Relaxed surfaces of SnBaAu2Se4 (P-421c)

Miller indices refer to the conventional cell with roughly a = 7.4 Å, c = 8.4 Å. A slab's termination, or an adsorbate's site, needn't be the most stable one. Unless it was free, the lattice is the bulk crystal's, which may come from another functional.

A (001) slab (8 Au, 4 Ba, 16 Se and 4 Sn atoms), relaxed in r2SCAN:
32
Lattice="7.3732 0 0 0 7.3732 0 0 0 31.7107" pbc="T T F"
Se 6.001 1.703 7.872
Se 1.372 5.67 7.872
Au 0 3.687 8.013
Sn 0 0 9.193
Ba 3.687 3.687 9.537
Au 3.687 0 10.67
Se 1.616 1.283 10.747
Se 5.757 6.09 10.747
Se 5.317 2.386 12.253
Au 0 3.687 12.341
Se 2.056 4.987 12.253
Ba 0 0 13.64
Sn 3.687 3.687 13.736
Au 3.687 0 15.055
Se 2.374 2.044 15.182
Se 4.999 5.329 15.182
Se 6.06 1.642 16.529
Se 1.313 5.731 16.529
Au 0 3.687 16.655
Sn 0 0 17.975
Ba 3.687 3.687 18.071
Au 3.687 0 19.369
Se 1.63 1.301 19.458
Se 5.743 6.072 19.458
Se 5.303 2.403 20.964
Au 0 3.687 21.041
Se 2.07 4.97 20.964
Ba 0 0 22.173
Sn 3.687 3.687 22.517
Au 3.687 0 23.697
Se 2.314 1.983 23.839
Se 5.059 5.39 23.839
